Relaxed structures from a DFT study of Ti on Rh's site at the 1/2⟨110⟩ 60° dislocation in Rh (Fm-3m)

They can include metastable forms and reference structures, such as a clean host or a free molecule. Learned potentials proposed many of the starting structures, and made any amorphous part.

The defect in the dipole's cell (Rh629Ti), relaxed in PBEsol with the first 420 atoms held:
630
Lattice="40.6923 0 -0.6684 1.2043 26.2167 0.6924 0 0 8.0214" pbc="T T T"
Rh 19.523 1.009 -0.283
Rh 39.639 9.877 -0.299
Rh 29.058 0.848 -0.168
Rh 24.29 0.858 -0.246
Rh 25.884 3.016 -0.175
Rh 21.156 3.115 -0.21
Rh 22.783 5.244 -0.15
Rh 38.204 7.618 -0.202
Rh 35.098 9.699 -0.171
Rh 36.579 11.949 -0.233
Rh 33.828 0.95 -0.06
Rh 30.61 3.037 -0.112
Rh 35.337 3.162 -0.056
Rh 27.461 5.187 -0.125
Rh 32.133 5.243 -0.098
Rh 36.815 5.379 -0.078
Rh 33.62 7.463 -0.122
Rh 38.6 1.124 0.007
Rh 40.088 3.338 0.003
Rh 2.021 7.829 0.24
Rh 33.509 24.956 0.602
Rh 0.868 5.543 0.703
Rh 35.343 20.712 0.672
Rh 36.815 22.917 0.705
Rh 38.303 25.131 0.701
Rh 2.701 1.299 0.774
Rh 40.088 20.876 0.786
Rh 41.566 23.092 0.764
Rh 7.524 1.367 0.937
Rh 4.237 3.482 0.891
Rh 40.325 14.306 0.942
Rh 38.699 18.637 0.91
Rh 17.13 1.117 1.041
Rh 12.33 1.321 1.006
Rh 9.119 3.534 1.036
Rh 40.47 7.722 1.049
Rh 38.845 12.043 1.031
Rh 37.264 16.377 1.008
Rh 26.672 0.838 1.121
Rh 21.91 0.917 1.071
Rh 23.523 3.05 1.142
Rh 18.78 3.206 1.115
Rh 13.991 3.427 1.091
Rh 5.761 5.64 1.101
Rh 37.373 9.78 1.11
Rh 35.793 14.118 1.095
Rh 31.446 0.884 1.229
Rh 28.246 3.013 1.191
Rh 25.124 5.201 1.198
Rh 29.797 5.202 1.227
Rh 20.435 5.313 1.179
Rh 34.471 5.305 1.249
Rh 15.682 5.508 1.171
Rh 10.679 5.668 1.161
Rh 31.317 7.41 1.23
Rh 35.918 7.533 1.186
Rh 13.092 7.872 1.235
Rh 32.817 9.634 1.207
Rh 34.31 11.87 1.167
Rh 36.211 1.033 1.312
Rh 32.972 3.09 1.255
Rh 37.709 3.246 1.306
Rh 39.172 5.462 1.281
Rh 8.712 7.89 1.279
Rh 14.644 9.988 1.295
Rh 10.167 10.113 1.344
Rh 4.257 7.856 1.431
Rh 5.706 10.07 1.444
Rh 7.198 12.293 1.428
Rh 11.697 12.292 1.371
Rh 13.247 14.443 1.402
Rh 8.709 14.504 1.432
Rh 2.382 25.305 1.436
Rh 2.685 12.212 1.54
Rh 4.172 14.444 1.496
Rh 1.112 16.556 1.548
Rh 5.676 16.668 1.478
Rh 10.244 16.691 1.451
Rh 2.59 18.792 1.498
Rh 7.199 18.879 1.478
Rh 11.812 18.861 1.483
Rh 4.077 21.012 1.474
Rh 13.427 21.012 1.526
Rh 8.749 21.069 1.501
Rh 5.6 23.218 1.488
Rh 7.151 25.407 1.544
Rh 1.209 9.975 1.613
Rh 15.054 23.141 1.586
Rh 10.326 23.24 1.551
Rh 11.919 25.398 1.622
Rh 16.687 25.248 1.658
Rh 31.1 24.913 1.846
Rh 34.413 22.821 1.972
Rh 35.906 25.035 1.999
Rh 0.304 1.219 2.051
Rh 1.797 3.434 2.077
Rh 37.731 20.793 2.1
Rh 39.194 23.009 2.075
Rh 40.692 25.222 2.07
Rh 5.11 1.342 2.204
Rh 40.986 18.722 2.196
Rh 9.931 1.367 2.315
Rh 6.673 3.512 2.323
Rh 3.327 5.594 2.303
Rh 41.111 12.137 2.288
Rh 39.531 16.474 2.272
Rh 36.434 18.532 2.334
Rh 24.29 0.858 2.428
Rh 19.523 1.009 2.391
Rh 14.732 1.227 2.363
Rh 16.392 3.313 2.441
Rh 11.568 3.517 2.406
Rh 39.639 9.877 2.374
Rh 36.579 11.949 2.441
Rh 38.059 14.212 2.351
Rh 35.003 16.28 2.438
Rh 29.058 0.848 2.506
Rh 25.884 3.016 2.499
Rh 21.156 3.115 2.464
Rh 22.783 5.244 2.524
Rh 27.461 5.187 2.549
Rh 18.073 5.403 2.511
Rh 13.223 5.612 2.504
Rh 8.193 5.663 2.482
Rh 38.204 7.618 2.472
Rh 35.098 9.699 2.502
Rh 33.828 0.95 2.613
Rh 30.61 3.037 2.562
Rh 35.337 3.162 2.617
Rh 32.133 5.243 2.576
Rh 36.815 5.379 2.596
Rh 33.62 7.463 2.552
Rh 15.296 7.746 2.563
Rh 10.905 7.923 2.589
Rh 38.6 1.124 2.681
Rh 40.088 3.338 2.677
Rh 6.492 7.859 2.666
Rh 7.936 10.096 2.723
Rh 12.404 10.082 2.652
Rh 9.446 12.31 2.731
Rh 4.946 12.263 2.812
Rh 6.442 14.485 2.795
Rh 10.978 14.492 2.751
Rh 3.393 16.621 2.843
Rh 7.96 16.694 2.798
Rh 12.528 16.655 2.783
Rh 4.893 18.845 2.82
Rh 9.506 18.885 2.816
Rh 1.739 20.95 2.801
Rh 6.413 21.054 2.822
Rh 3.238 23.165 2.794
Rh 4.764 25.371 2.82
Rh 2.021 7.829 2.913
Rh 3.464 10.04 2.855
Rh 1.901 14.385 2.884
Rh 11.086 21.055 2.852
Rh 7.963 23.243 2.859
Rh 12.687 23.206 2.908
Rh 9.538 25.418 2.928
Rh 14.3 25.339 2.979
Rh 35.343 20.712 3.346
Rh 33.509 24.956 3.276
Rh 2.701 1.299 3.447
Rh 0.868 5.543 3.376
Rh 36.815 22.917 3.379
Rh 41.566 23.092 3.438
Rh 38.303 25.131 3.375
Rh 40.088 20.876 3.459
Rh 7.524 1.367 3.611
Rh 4.237 3.482 3.565
Rh 40.325 14.306 3.616
Rh 38.699 18.637 3.584
Rh 21.91 0.917 3.744
Rh 17.13 1.117 3.714
Rh 12.33 1.321 3.679
Rh 9.119 3.534 3.71
Rh 40.47 7.722 3.722
Rh 38.845 12.043 3.705
Rh 37.264 16.377 3.682
Rh 26.672 0.838 3.795
Rh 23.523 3.05 3.816
Rh 18.78 3.206 3.788
Rh 13.991 3.427 3.765
Rh 15.682 5.508 3.845
Rh 5.761 5.64 3.775
Rh 10.679 5.668 3.835
Rh 37.373 9.78 3.784
Rh 34.31 11.87 3.84
Rh 35.793 14.118 3.769
Rh 31.446 0.884 3.903
Rh 28.247 3.013 3.864
Rh 32.972 3.09 3.929
Rh 25.124 5.201 3.871
Rh 29.797 5.202 3.901
Rh 20.435 5.313 3.852
Rh 34.471 5.305 3.923
Rh 31.317 7.41 3.904
Rh 35.918 7.533 3.86
Rh 13.092 7.872 3.909
Rh 32.817 9.634 3.881
Rh 36.211 1.033 3.985
Rh 37.709 3.246 3.98
Rh 39.172 5.462 3.955
Rh 8.712 7.89 3.953
Rh 14.644 9.988 3.969
Rh 10.167 10.113 4.018
Rh 11.697 12.292 4.044
Rh 4.257 7.856 4.105
Rh 5.706 10.07 4.117
Rh 7.198 12.293 4.102
Rh 13.247 14.443 4.076
Rh 8.709 14.504 4.106
Rh 10.244 16.691 4.125
Rh 4.077 21.012 4.148
Rh 2.382 25.305 4.11
Rh 2.685 12.212 4.213
Rh 4.172 14.444 4.17
Rh 1.112 16.556 4.222
Rh 5.676 16.668 4.152
Rh 2.59 18.792 4.172
Rh 7.199 18.879 4.152
Rh 11.812 18.861 4.156
Rh 13.427 21.012 4.2
Rh 8.749 21.069 4.175
Rh 5.6 23.218 4.161
Rh 10.326 23.24 4.225
Rh 7.151 25.407 4.217
Rh 1.209 9.975 4.286
Rh 15.054 23.141 4.26
Rh 16.687 25.248 4.332
Rh 11.919 25.398 4.295
Rh 31.1 24.913 4.519
Rh 34.413 22.821 4.646
Rh 0.304 1.219 4.725
Rh 39.194 23.009 4.749
Rh 35.906 25.035 4.672
Rh 40.692 25.222 4.744
Rh 1.797 3.434 4.751
Rh 37.731 20.793 4.774
Rh 5.11 1.342 4.877
Rh 39.531 16.474 4.946
Rh 40.986 18.722 4.87
Rh 14.732 1.227 5.036
Rh 9.931 1.367 4.989
Rh 6.672 3.512 4.996
Rh 3.327 5.594 4.977
Rh 39.639 9.877 5.048
Rh 41.111 12.137 4.962
Rh 38.059 14.212 5.025
Rh 36.434 18.532 5.008
Rh 24.29 0.858 5.102
Rh 19.523 1.009 5.065
Rh 21.156 3.115 5.138
Rh 16.392 3.313 5.115
Rh 11.568 3.517 5.079
Rh 38.204 7.618 5.146
Rh 36.579 11.949 5.114
Rh 35.003 16.28 5.112
Rh 29.058 0.848 5.18
Rh 25.884 3.016 5.173
Rh 30.61 3.037 5.236
Rh 22.783 5.244 5.198
Rh 27.461 5.187 5.223
Rh 32.133 5.243 5.25
Rh 18.073 5.403 5.184
Rh 13.223 5.612 5.177
Rh 8.193 5.663 5.156
Rh 33.62 7.463 5.226
Rh 15.296 7.746 5.237
Rh 35.098 9.699 5.176
Rh 33.828 0.95 5.287
Rh 35.337 3.162 5.291
Rh 40.088 3.338 5.35
Rh 36.815 5.379 5.27
Rh 6.492 7.859 5.34
Rh 10.905 7.923 5.263
Rh 12.404 10.082 5.325
Rh 38.6 1.124 5.354
Rh 7.936 10.096 5.397
Rh 9.446 12.31 5.404
Rh 10.978 14.492 5.425
Rh 3.464 10.04 5.529
Rh 4.946 12.263 5.486
Rh 6.442 14.485 5.469
Rh 3.393 16.621 5.517
Rh 7.96 16.694 5.472
Rh 12.528 16.655 5.456
Rh 4.893 18.845 5.494
Rh 9.506 18.885 5.49
Rh 1.739 20.95 5.475
Rh 6.413 21.054 5.496
Rh 11.086 21.055 5.526
Rh 3.238 23.165 5.468
Rh 7.963 23.243 5.533
Rh 4.764 25.371 5.494
Rh 2.021 7.829 5.587
Rh 1.901 14.385 5.557
Rh 12.687 23.206 5.582
Rh 9.538 25.418 5.602
Rh 14.3 25.339 5.653
Rh 33.509 24.956 5.95
Rh 0.868 5.543 6.05
Rh 35.343 20.712 6.02
Rh 38.303 25.131 6.049
Rh 2.701 1.299 6.121
Rh 40.088 20.876 6.133
Rh 36.815 22.917 6.052
Rh 41.566 23.092 6.112
Rh 4.237 3.482 6.239
Rh 7.524 1.367 6.284
Rh 40.325 14.306 6.29
Rh 38.699 18.637 6.258
Rh 21.91 0.917 6.418
Rh 17.13 1.117 6.388
Rh 12.33 1.321 6.353
Rh 13.991 3.427 6.438
Rh 9.119 3.534 6.383
Rh 5.761 5.64 6.449
Rh 40.47 7.722 6.396
Rh 38.845 12.043 6.378
Rh 35.793 14.118 6.442
Rh 37.264 16.377 6.356
Rh 26.672 0.838 6.469
Rh 23.523 3.05 6.489
Rh 28.247 3.013 6.538
Rh 18.78 3.206 6.462
Rh 25.124 5.201 6.545
Rh 20.435 5.313 6.526
Rh 15.682 5.508 6.518
Rh 10.679 5.668 6.509
Rh 35.918 7.533 6.533
Rh 37.373 9.78 6.457
Rh 34.31 11.87 6.514
Rh 31.446 0.884 6.576
Rh 32.972 3.09 6.603
Rh 29.797 5.202 6.575
Rh 34.471 5.305 6.596
Rh 39.172 5.462 6.629
Rh 31.317 7.41 6.577
Rh 8.712 7.89 6.627
Rh 13.092 7.872 6.583
Rh 32.817 9.634 6.554
Rh 14.644 9.988 6.643
Rh 36.211 1.033 6.659
Rh 37.709 3.246 6.654
Rh 10.167 10.113 6.691
Rh 11.697 12.292 6.718
Rh 4.257 7.856 6.778
Rh 5.706 10.071 6.791
Rh 7.198 12.293 6.775
Rh 4.172 14.444 6.843
Rh 13.247 14.443 6.75
Rh 8.709 14.504 6.78
Rh 5.676 16.668 6.826
Rh 10.244 16.691 6.799
Rh 2.59 18.792 6.846
Rh 7.199 18.879 6.826
Rh 11.812 18.861 6.83
Rh 4.077 21.012 6.821
Rh 8.749 21.069 6.848
Rh 5.6 23.218 6.835
Rh 2.382 25.305 6.784
Rh 2.685 12.212 6.887
Rh 1.112 16.556 6.895
Rh 13.427 21.012 6.874
Rh 15.054 23.141 6.934
Rh 10.326 23.24 6.898
Rh 7.151 25.407 6.891
Rh 1.209 9.975 6.96
Rh 16.687 25.248 7.006
Rh 11.919 25.398 6.969
Rh 31.1 24.913 7.193
Rh 34.413 22.821 7.319
Rh 35.906 25.035 7.346
Rh 0.304 1.219 7.398
Rh 1.797 3.434 7.424
Rh 37.731 20.793 7.447
Rh 39.194 23.009 7.422
Rh 40.692 25.222 7.417
Rh 40.986 18.722 7.544
Rh 5.11 1.342 7.551
Rh 41.111 12.137 7.635
Rh 39.531 16.474 7.62
Rh 14.732 1.227 7.71
Rh 9.931 1.367 7.662
Rh 6.672 3.512 7.67
Rh 3.327 5.594 7.651
Rh 38.059 14.212 7.698
Rh 36.434 18.532 7.681
Rh 16.392 3.313 7.788
Rh 11.568 3.517 7.753
Rh 8.193 5.663 7.829
Rh 35.003 16.28 7.785
Rh 18.073 5.403 7.858
Rh 13.223 5.612 7.851
Rh 15.296 7.746 7.911
Rh 10.905 7.924 7.936
Rh 6.492 7.859 8.014
Rh 12.404 10.082 7.999
Rh 7.936 10.096 8.07
Rh 9.446 12.31 8.078
Rh 6.442 14.485 8.143
Rh 10.978 14.492 8.1
Rh 7.96 16.694 8.146
Rh 12.528 16.655 8.131
Rh 1.739 20.95 8.149
Rh 3.238 23.165 8.142
Rh 3.464 10.04 8.202
Rh 4.946 12.263 8.16
Rh 1.901 14.385 8.232
Rh 3.393 16.621 8.191
Rh 4.893 18.845 8.168
Rh 9.506 18.885 8.164
Rh 6.413 21.054 8.171
Rh 11.086 21.055 8.2
Rh 7.963 23.243 8.207
Rh 4.764 25.371 8.168
Rh 12.687 23.206 8.256
Rh 14.3 25.339 8.327
Rh 9.538 25.418 8.276
Rh 33.526 14.042 -0.162
Rh 24.398 7.395 -0.107
Rh 29.011 7.377 -0.102
Rh 19.806 7.523 -0.113
Rh 25.967 9.562 -0.077
Rh 30.535 9.586 -0.102
Rh 21.407 9.663 -0.065
Rh 27.5 11.753 -0.055
Rh 32.039 11.811 -0.12
Rh 22.966 11.817 -0.026
Rh 24.511 13.977 -0.001
Rh 29.011 13.964 -0.047
Rh 26.04 16.139 0.028
Rh 23.113 18.384 0.139
Rh 27.507 18.36 0.102
Rh 25.527 20.586 0.218
Rh 30.448 20.615 0.274
Rh 27.092 22.72 0.34
Rh 22.219 22.831 0.285
Rh 23.881 24.936 0.37
Rh 28.687 24.889 0.438
Rh 31.972 22.773 0.483
Rh 34.191 18.426 1.138
Rh 22.096 7.446 1.227
Rh 26.704 7.372 1.235
Rh 17.535 7.624 1.224
Rh 31.267 13.99 1.238
Rh 32.746 16.215 1.199
Rh 23.682 9.598 1.267
Rh 28.252 9.561 1.251
Rh 19.14 9.757 1.275
Rh 25.238 11.747 1.305
Rh 29.77 11.769 1.254
Rh 20.703 11.897 1.319
Rh 16.197 12.116 1.341
Rh 26.761 13.946 1.327
Rh 28.29 16.159 1.338
Rh 22.266 14.039 1.359
Rh 17.764 14.251 1.383
Rh 23.81 16.172 1.374
Rh 19.31 16.389 1.441
Rh 14.806 16.589 1.444
Rh 29.724 18.4 1.388
Rh 25.302 18.323 1.456
Rh 20.912 18.503 1.493
Rh 16.403 18.732 1.49
Rh 18.14 20.853 1.539
Rh 28.012 20.589 1.569
Rh 22.996 20.663 1.56
Rh 24.649 22.746 1.645
Rh 19.819 22.941 1.61
Rh 32.882 20.661 1.743
Rh 29.534 22.742 1.726
Rh 26.281 24.89 1.735
Rh 21.479 25.028 1.689
Rh 33.527 14.042 2.511
Rh 24.398 7.393 2.567
Rh 29.012 7.377 2.572
Rh 19.806 7.524 2.561
Rh 25.967 9.564 2.598
Rh 30.535 9.586 2.572
Rh 21.406 9.666 2.608
Rh 16.886 9.868 2.619
Rh 22.967 11.817 2.649
Rh 27.506 11.75 2.619
Rh 32.039 11.81 2.555
Rh 29.015 13.956 2.624
Rh 30.506 16.183 2.609
Rh 31.957 18.4 2.622
Rh 18.447 12.001 2.667
Rh 13.948 12.222 2.691
Rh 24.514 13.967 2.684
Rh 20.015 14.142 2.711
Rh 15.509 14.358 2.73
Rh 26.04 16.141 2.714
Rh 21.573 16.269 2.754
Rh 17.073 16.497 2.776
Rh 23.118 18.383 2.813
Rh 27.499 18.358 2.773
Rh 18.672 18.635 2.828
Rh 14.114 18.809 2.824
Rh 25.523 20.584 2.889
Rh 30.448 20.616 2.948
Rh 20.535 20.747 2.881
Rh 15.776 20.943 2.872
Rh 17.43 23.05 2.936
Rh 27.09 22.72 3.013
Rh 22.227 22.828 2.96
Rh 23.881 24.936 3.045
Rh 19.08 25.139 3.01
Rh 28.686 24.889 3.113
Rh 31.972 22.773 3.157
Rh 34.191 18.426 3.812
Rh 22.097 7.446 3.9
Rh 26.704 7.373 3.906
Rh 17.535 7.624 3.897
Rh 23.682 9.598 3.942
Rh 28.252 9.561 3.926
Rh 19.14 9.757 3.948
Rh 29.77 11.769 3.931
Rh 31.267 13.99 3.914
Rh 32.746 16.215 3.869
Rh 25.239 11.747 3.964
Rh 20.702 11.898 3.996
Rh 16.197 12.116 4.014
Rh 26.763 13.946 3.993
Rh 22.266 14.041 4.039
Rh 28.29 16.158 3.992
Rh 17.763 14.25 4.058
Rh 23.806 16.178 4.102
Rh 19.311 16.387 4.098
Rh 14.807 16.588 4.115
Rh 25.301 18.328 4.144
Rh 29.722 18.4 4.06
Rh 20.915 18.502 4.156
Rh 16.403 18.732 4.165
Rh 28.011 20.591 4.242
Rh 22.989 20.661 4.216
Rh 18.14 20.852 4.215
Rh 24.646 22.746 4.32
Rh 19.819 22.941 4.284
Rh 32.882 20.661 4.417
Rh 29.535 22.742 4.4
Rh 26.28 24.889 4.409
Rh 21.479 25.029 4.361
Rh 24.398 7.395 5.241
Rh 29.011 7.377 5.246
Rh 19.806 7.523 5.234
Rh 30.535 9.586 5.246
Rh 32.039 11.811 5.229
Rh 33.526 14.042 5.185
Rh 25.967 9.562 5.274
Rh 21.407 9.664 5.28
Rh 16.886 9.867 5.293
Rh 22.967 11.817 5.323
Rh 27.5 11.753 5.293
Rh 18.444 12.001 5.34
Rh 29.011 13.964 5.298
Rh 30.509 16.185 5.284
Rh 31.956 18.401 5.295
Rh 13.948 12.222 5.365
Rh 24.513 13.97 5.36
Rh 20.013 14.137 5.386
Rh 15.51 14.358 5.404
Rh 26.036 16.143 5.396
Rh 21.575 16.267 5.441
Rh 27.506 18.361 5.444
Rh 17.069 16.498 5.451
Rh 23.116 18.38 5.502
Rh 18.677 18.628 5.5
Rh 14.114 18.808 5.498
Rh 15.776 20.943 5.546
Rh 25.522 20.59 5.561
Rh 30.447 20.614 5.622
Rh 20.535 20.743 5.554
Rh 22.219 22.83 5.637
Rh 17.431 23.05 5.61
Rh 27.091 22.721 5.688
Rh 23.88 24.936 5.719
Rh 19.081 25.138 5.684
Rh 31.972 22.773 5.83
Rh 28.686 24.889 5.786
Rh 32.748 16.215 6.545
Rh 34.19 18.426 6.486
Rh 22.097 7.447 6.574
Rh 26.704 7.37 6.581
Rh 17.537 7.626 6.571
Rh 23.683 9.605 6.615
Rh 28.251 9.561 6.6
Rh 19.141 9.759 6.623
Rh 25.233 11.765 6.647
Rh 29.769 11.771 6.603
Rh 31.266 13.991 6.587
Rh 20.693 11.878 6.667
Rh 16.197 12.116 6.689
Rh 26.762 13.948 6.67
Rh 22.265 14.04 6.709
Rh 17.766 14.253 6.731
Ti 23.814 16.19 6.75
Rh 28.278 16.16 6.678
Rh 29.721 18.396 6.734
Rh 19.324 16.384 6.779
Rh 14.804 16.588 6.79
Rh 25.318 18.326 6.811
Rh 20.916 18.502 6.835
Rh 16.405 18.731 6.838
Rh 23.002 20.643 6.896
Rh 28.013 20.59 6.916
Rh 18.14 20.851 6.888
Rh 24.644 22.739 6.993
Rh 19.82 22.94 6.958
Rh 21.479 25.029 7.035
Rh 32.882 20.661 7.09
Rh 29.537 22.742 7.073
Rh 26.281 24.889 7.083
Rh 16.886 9.867 7.967
Rh 18.445 12.001 8.015
Rh 13.948 12.222 8.038
Rh 30.51 16.185 7.954
Rh 31.956 18.401 7.969
Rh 20.012 14.137 8.057
Rh 15.51 14.358 8.078
Rh 21.578 16.265 8.092
Rh 17.069 16.497 8.122
Rh 18.676 18.629 8.175
Rh 14.114 18.808 8.171
Rh 20.536 20.743 8.228
Rh 15.776 20.943 8.219
Rh 17.431 23.05 8.283
Rh 19.081 25.138 8.357
